Relaxed structures from a DFT study of Ga on Al's site in ScAl7N8 (Cm)

They can include metastable forms and reference structures, such as a clean host or a free molecule. Learned potentials proposed many of the starting structures, and made any amorphous part.

A periodic cell (Al27GaN32Sc4), relaxed in DD-RSH-CAM:
64
Lattice="-5.0116 6.3218 5.4805 5.0116 6.3218 -5.4805 -5.0257 6.3218 -5.484" pbc="T T T"
Al 0.017 11.041 -8.213
N -0.639 9.479 -7.418
Al -2.523 9.48 -7.327
Al -2.446 12.642 -7.306
N -0.533 12.643 -7.303
Al -2.523 15.803 -7.326
Ga 0.032 6.321 -5.459
N 2.046 6.321 -5.469
Al -4.994 9.48 -5.455
N -3.045 9.482 -5.469
Sc -0.012 9.483 -5.481
N 2.059 9.476 -5.481
N -2.962 12.641 -5.482
Al -4.994 15.805 -5.455
N -3.045 15.802 -5.469
N -0.611 7.843 -4.468
Al -2.485 7.888 -4.533
Al 2.566 7.923 -4.531
N -5.595 7.994 -4.491
N -5.61 10.966 -4.505
Al -2.471 11.075 -4.54
N -0.591 11.153 -4.498
Al -2.47 14.208 -4.541
N -5.609 14.318 -4.506
N -5.596 17.289 -4.491
Al -4.997 14.249 -2.751
N -3.09 4.724 -2.718
Al 0.025 4.754 -2.724
N 1.935 4.756 -2.726
Al -4.994 7.922 -2.732
N -3.089 7.916 -2.718
Al 0.025 7.885 -2.725
N 1.935 7.885 -2.726
Al -4.998 11.035 -2.749
N -3.087 11.048 -2.727
Al 0.026 11.08 -2.74
N -3.086 14.237 -2.728
N -0.627 6.32 -1.932
N -5.65 9.483 -1.935
N -5.557 12.643 -1.875
Al -2.498 12.642 -1.857
N -0.619 12.642 -1.946
Al -2.437 3.158 -1.825
N -0.525 3.153 -1.819
Al -2.513 6.319 -1.844
Al -2.436 9.483 -1.825
N -0.524 9.486 -1.82
Al -7.466 12.642 -1.838
Al -4.989 6.319 0.03
N -3.033 6.319 0.015
Sc -0.005 6.319 0.003
Sc -5.024 9.483 0.002
N -2.952 9.485 0
N -7.978 12.642 -0.007
Sc -0.019 12.642 -0.004
Al -2.464 4.722 0.944
Al -2.463 7.916 0.943
Al -2.448 11.04 0.949
Al -7.497 11.075 0.947
N -5.601 7.809 0.982
N -5.623 11.122 1.014
Al -4.985 7.882 2.74
N -3.081 4.749 2.753
N -3.08 7.891 2.752

A periodic cell (Al27GaN32Sc4, charge -1, atomic moments summing to 0.6 μB), relaxed in DD-RSH-CAM:
64
Lattice="-5.0116 6.3218 5.4805 5.0116 6.3218 -5.4805 -5.0257 6.3218 -5.484" pbc="T T T"
Al 0.024 11.039 -8.198
N -0.673 9.505 -7.425
Al -2.538 9.487 -7.324
Al -2.451 12.639 -7.312
N -0.542 12.641 -7.304
Al -2.529 15.806 -7.33
N -3.017 6.334 -5.492
Ga 0.064 6.487 -5.523
Sc 0.013 9.364 -5.507
Al -5.008 9.483 -5.472
N -3.074 9.49 -5.475
N 2.101 9.494 -5.48
N -2.949 12.641 -5.485
N -3.024 15.811 -5.467
Sc -5.018 12.646 -5.447
Al -4.975 15.8 -5.422
Al -2.45 11.061 -4.551
Al -2.551 7.898 -4.509
Al 2.574 7.923 -4.545
N -5.581 8.004 -4.484
N -5.609 10.958 -4.517
N -0.576 11.122 -4.524
Al -2.454 14.211 -4.55
N -5.596 14.32 -4.47
N -5.569 17.273 -4.468
N -0.727 7.885 -4.343
Al -5.007 11.016 -2.765
Al 0.017 11.065 -2.762
N -3.077 4.733 -2.716
Al 0.018 4.786 -2.744
N 1.924 4.76 -2.726
Al -5.007 7.919 -2.717
N -3.12 7.915 -2.679
Al 0.002 7.895 -2.681
N 1.923 7.886 -2.73
N -3.084 11.041 -2.732
Al -4.988 14.236 -2.668
N -3.061 14.234 -2.749
N -5.627 12.584 -1.951
N -0.609 12.641 -1.983
N -0.627 6.319 -1.889
N -5.662 9.477 -1.933
Al -2.486 12.642 -1.863
Al -2.436 3.154 -1.828
N -0.525 3.161 -1.847
Al -2.512 6.324 -1.823
Al -2.44 9.483 -1.809
N -0.527 9.499 -1.776
Al -7.504 12.631 -1.843
Al -4.99 6.307 0.03
N -3.033 6.324 0.029
Sc -5.026 9.525 -0.001
N -2.955 9.483 0.015
N -2.824 12.61 0.02
Sc -0.086 12.632 -0.012
Al -2.463 4.725 0.944
Al -7.485 11.113 0.937
N -5.588 7.825 0.957
Al -2.452 7.92 0.955
Al -2.421 11.024 0.963
N -5.603 11.201 0.98
N -3.102 4.734 2.744
Al -4.986 7.886 2.72
N -3.091 7.896 2.75

A periodic cell (Al27GaN32Sc4, charge -2), relaxed in DD-RSH-CAM:
64
Lattice="-5.0116 6.3218 5.4805 5.0116 6.3218 -5.4805 -5.0257 6.3218 -5.484" pbc="T T T"
Al -0.031 11.041 -8.196
N -0.657 9.469 -7.417
Al -2.529 9.479 -7.349
Al -2.454 12.645 -7.329
N -0.554 12.652 -7.307
Al -2.525 15.8 -7.319
N 2.559 6.445 -5.517
Sc 4.82 6.352 -5.504
Sc -0.004 9.391 -5.493
N -2.997 9.468 -5.475
N 2.07 9.483 -5.47
Sc -5.001 12.64 -5.456
N -2.935 12.637 -5.494
N -3.132 15.763 -5.511
Al -4.935 9.487 -5.413
Al -2.484 7.812 -4.555
Al -2.438 11.066 -4.559
N -0.563 11.109 -4.553
Al -2.439 14.242 -4.572
N -0.596 7.716 -4.501
Al 2.674 7.975 -4.522
N -5.584 10.969 -4.49
N -5.61 14.312 -4.529
N -5.578 17.264 -4.484
N -5.495 8.064 -4.414
N 1.91 4.758 -2.752
Al 0.028 7.841 -2.758
N -3.058 11.059 -2.752
Al 0.054 11.058 -2.792
N -3.074 14.248 -2.754
Al -5.008 14.254 -2.778
Al -0.023 4.713 -2.676
Al -4.962 7.943 -2.68
N -3.058 7.9 -2.711
N 1.943 7.886 -2.745
Al -4.99 11.071 -2.694
N -3.184 4.729 -2.631
N -0.55 12.625 -2.06
N -5.649 12.694 -1.995
N -0.62 6.31 -1.893
N -5.659 9.497 -1.906
N -0.521 9.473 -1.877
Al -2.422 12.662 -1.89
Al -2.426 3.164 -1.824
Al -2.513 6.305 -1.827
Al -2.424 9.482 -1.843
Al -7.515 12.646 -1.843
N -0.508 3.104 -1.738
Al -4.985 6.325 0.018
N -3.029 6.311 0.025
N -2.869 9.451 -0.023
Al -0.02 9.471 -0.005
Sc -4.975 9.651 0.029
Ga -4.956 12.365 -0.003
N -8.064 12.609 -0.021
Al -2.442 4.721 0.941
N -5.573 7.829 0.93
Al -2.456 7.91 0.933
Al -2.489 11.096 0.858
Al -7.685 11.023 0.985
N -5.941 10.861 1.271
N -3.072 4.727 2.733
Al -4.977 7.894 2.695
N -3.093 7.912 2.728

A periodic cell (Al27GaN32Sc4, charge -3, atomic moments summing to 0.5 μB), relaxed in DD-RSH-CAM:
64
Lattice="-5.0116 6.3218 5.4805 5.0116 6.3218 -5.4805 -5.0257 6.3218 -5.484" pbc="T T T"
Al -0.117 11.072 -8.193
N -0.675 9.465 -7.428
Al -2.544 9.463 -7.292
Al -2.46 12.672 -7.28
N -0.583 12.684 -7.276
N -3.188 15.778 -5.557
N 2.312 6.416 -5.521
Sc 4.857 6.356 -5.499
Sc 0.064 9.418 -5.542
N 2.123 9.508 -5.533
Sc -5.016 12.644 -5.491
N -2.95 12.671 -5.456
N -2.986 9.471 -5.408
Al -4.92 9.464 -5.347
Al 2.628 7.983 -4.555
N -0.548 11.098 -4.552
N -5.629 14.326 -4.555
Al -2.465 7.847 -4.528
N -0.588 7.776 -4.514
N -5.565 10.981 -4.474
Al -2.43 11.089 -4.542
Al -2.386 14.322 -4.547
N -5.64 17.292 -4.504
N -5.543 8.016 -4.387
Al 0.04 4.646 -2.751
Al 0.024 7.842 -2.77
Al 0.05 11.06 -2.789
Al -4.981 14.285 -2.808
N -3.064 14.274 -2.771
N 1.987 4.761 -2.651
N -3.074 7.925 -2.706
N 1.932 7.898 -2.749
Al -4.996 11.075 -2.687
N -3.069 11.076 -2.73
N -3.309 4.83 -2.631
Al -4.983 7.948 -2.646
Al -2.254 3.274 -2.081
N -0.626 6.268 -1.964
N -0.575 12.617 -2.024
N -5.569 12.726 -1.994
N -5.653 9.508 -1.884
N -0.55 9.472 -1.888
Al -2.454 12.697 -1.9
Al -2.532 6.318 -1.843
Al -7.533 9.497 -1.847
Al -2.455 9.498 -1.828
Al -7.446 12.64 -1.83
N -0.359 3.036 -1.622
Al -4.959 6.308 0.012
N -3.002 6.32 0.018
N -2.926 9.479 -0.021
Al -0.056 9.489 -0.026
Ga -4.948 12.428 0.039
N -8.034 12.619 0.004
Sc -5.066 9.698 0.141
Al -2.423 4.716 0.916
N -5.523 7.77 0.933
Al -2.478 7.932 0.93
Al -2.562 11.082 0.934
Al -7.713 11.005 0.996
N -6.294 10.202 1.725
N -3.063 4.749 2.723
Al -4.953 7.892 2.716
N -3.06 7.885 2.745

A periodic cell (Al27GaN32Sc4, charge -4), relaxed in DD-RSH-CAM:
64
Lattice="-5.0116 6.3218 5.4805 5.0116 6.3218 -5.4805 -5.0257 6.3218 -5.484" pbc="T T T"
Al -0.128 11.076 -8.194
N -0.651 9.453 -7.424
Al -2.521 9.461 -7.269
N -0.565 12.697 -7.264
Al -2.439 12.683 -7.242
N -3.204 15.791 -5.575
Sc 4.817 6.346 -5.499
N 2.316 6.411 -5.519
Sc 0.068 9.396 -5.539
N 2.122 9.505 -5.524
Sc -5.01 12.641 -5.492
Al -4.915 9.456 -5.354
N -2.979 9.472 -5.391
N -2.943 12.699 -5.426
Al 2.623 7.973 -4.552
N -0.543 11.092 -4.563
N -5.626 14.338 -4.586
Al -2.479 7.847 -4.526
N -0.603 7.76 -4.506
N -5.558 10.968 -4.484
Al -2.428 11.101 -4.541
Al -2.363 14.376 -4.526
N -5.669 17.289 -4.496
N -5.548 8.014 -4.385
Al 0.085 4.628 -2.827
Al 0.027 7.826 -2.768
Al 0.049 11.061 -2.797
Al -4.974 14.289 -2.837
N -3.064 14.281 -2.764
N -3.072 7.926 -2.706
N 1.935 7.897 -2.74
Al -5.005 11.083 -2.682
N -3.07 11.076 -2.731
N -3.315 4.848 -2.642
N 2.063 4.769 -2.556
Al -4.978 7.951 -2.645
Al -2.246 3.284 -2.093
N -5.59 12.743 -2.093
N -0.622 6.251 -1.969
N -0.584 12.614 -2.035
N -5.649 9.502 -1.889
N -0.552 9.474 -1.904
Al -2.471 12.699 -1.893
Al -2.525 6.316 -1.846
Al -7.526 9.506 -1.846
Al -2.455 9.5 -1.832
Al -7.436 12.644 -1.837
N -0.346 3.029 -1.623
Al -4.944 6.307 0.013
N -2.989 6.315 0.02
N -2.916 9.47 -0.036
Al -0.071 9.507 -0.037
N -8.075 12.649 -0.009
Ga -5.032 12.359 0.097
Sc -5.055 9.716 0.154
Al -2.413 4.713 0.916
N -5.502 7.767 0.931
Al -2.471 7.938 0.926
Al -7.688 11.018 0.958
Al -2.639 11.082 0.985
N -6.35 10.132 1.741
N -3.067 4.749 2.716
Al -4.945 7.896 2.717
N -3.054 7.895 2.744

A periodic cell (Al27GaN32Sc4, charge +1, atomic moments summing to 0.8 μB), relaxed in DD-RSH-CAM:
64
Lattice="-5.0116 6.3218 5.4805 5.0116 6.3218 -5.4805 -5.0257 6.3218 -5.484" pbc="T T T"
Al 0.008 11.027 -8.214
N -0.636 9.466 -7.42
Al -2.512 9.467 -7.32
Al -2.429 12.643 -7.305
N -0.521 12.645 -7.302
N -2.963 6.321 -5.476
Ga 0.043 6.317 -5.457
N 2.048 6.322 -5.46
Sc 4.999 6.32 -5.478
N -3.032 9.48 -5.465
Sc -0.027 9.475 -5.484
N 2.046 9.479 -5.473
N -3.001 12.642 -5.494
N -3.038 15.804 -5.468
Al -4.98 9.482 -5.449
Al -4.981 15.808 -5.447
Al -2.495 7.886 -4.522
Al 2.572 7.926 -4.537
N -5.595 8.003 -4.494
N -5.594 10.998 -4.519
Al -2.478 11.079 -4.54
N -0.592 11.151 -4.5
Al -2.478 14.206 -4.54
N -5.591 14.288 -4.519
N -5.596 17.282 -4.489
N -0.615 7.821 -4.427
Al 0.072 4.667 -2.75
N -3.099 4.722 -2.721
N 1.947 4.752 -2.717
Al -5.009 7.942 -2.737
N -3.107 7.924 -2.717
N 1.952 7.895 -2.715
Al 0.083 7.98 -2.739
Al -4.984 11.051 -2.747
N -3.078 11.052 -2.727
Al 0.03 11.097 -2.739
Al -4.983 14.238 -2.748
N -3.077 14.237 -2.727
N -0.684 6.33 -2.072
Al -2.645 6.324 -1.85
N -5.648 9.503 -1.94
N -5.559 12.646 -1.867
Al -2.496 12.645 -1.852
N -0.618 12.645 -1.939
Al -2.45 3.156 -1.818
N -0.528 3.154 -1.809
Al -7.52 9.501 -1.839
Al -2.444 9.489 -1.822
N -0.521 9.493 -1.812
Al -7.467 12.645 -1.828
Sc -0.034 6.321 -0.053
Al -4.993 6.318 0.035
N -3.013 6.322 0.012
Sc -5.023 9.48 -0.007
N -2.952 9.484 0.004
Al -2.462 4.719 0.945
Al -2.458 7.924 0.947
Al -2.44 11.039 0.944
Al -7.504 11.073 0.948
N -5.605 7.808 0.98
N -5.624 11.125 1.034
N -3.076 4.757 2.75
Al -4.984 7.871 2.74
N -3.078 7.89 2.749

A periodic cell (Al27GaN32Sc4, charge -4, atomic moments summing to 1 μB), relaxed in DD-RSH-CAM:
64
Lattice="-5.0116 6.3218 5.4805 5.0116 6.3218 -5.4805 -5.0257 6.3218 -5.484" pbc="T T T"
Al -0.094 11.07 -8.216
N -0.673 9.474 -7.436
Al -2.547 9.469 -7.297
Al -2.46 12.67 -7.285
N -0.579 12.669 -7.289
N -3.194 15.775 -5.555
N -3.077 6.347 -5.479
N 2.38 6.434 -5.507
Sc 4.82 6.357 -5.505
Sc 0.067 9.406 -5.548
N 2.126 9.516 -5.523
Sc -5.009 12.637 -5.489
N -2.943 12.679 -5.459
N -2.977 9.487 -5.408
Al -4.907 9.473 -5.315
N -0.537 11.092 -4.567
N -5.628 14.315 -4.556
N -0.599 7.78 -4.518
Al -2.476 7.858 -4.53
Al 2.641 7.993 -4.544
Al -2.417 11.099 -4.549
Al -2.362 14.351 -4.527
N -5.649 17.283 -4.507
N -5.535 8.026 -4.373
N -5.553 10.993 -4.441
Al 0.026 4.625 -2.757
Al 0.018 7.836 -2.78
Al 0.042 11.063 -2.795
Al -4.993 14.281 -2.807
N -3.082 14.259 -2.755
N -3.284 4.839 -2.66
N 1.978 4.761 -2.657
N -3.071 7.931 -2.697
N 1.923 7.895 -2.749
N -3.044 11.077 -2.748
Al -4.981 7.945 -2.642
Al -4.974 11.077 -2.619
Al -2.254 3.261 -2.07
N -0.63 6.26 -1.968
N -0.579 12.625 -2.043
N -5.611 12.743 -1.997
N -5.677 9.483 -1.905
N -0.551 9.47 -1.89
Al -2.459 12.69 -1.889
Al -2.527 6.318 -1.847
Al -7.539 9.5 -1.84
Al -2.46 9.509 -1.815
Al -7.473 12.644 -1.817
N -0.352 3.036 -1.578
Al -4.95 6.3 0
N -2.993 6.315 0.015
N -2.911 9.47 -0.012
Al -0.057 9.487 -0.022
Ga -4.997 12.374 0.012
Sc -5.098 9.75 0.112
Al -2.411 4.721 0.93
N -5.507 7.755 0.909
Al -2.484 7.933 0.932
Al -7.615 11.022 0.942
Al -2.572 11.087 0.917
N -6.306 10.073 1.775
N -3.077 4.749 2.723
Al -4.965 7.919 2.698
N -3.07 7.897 2.74
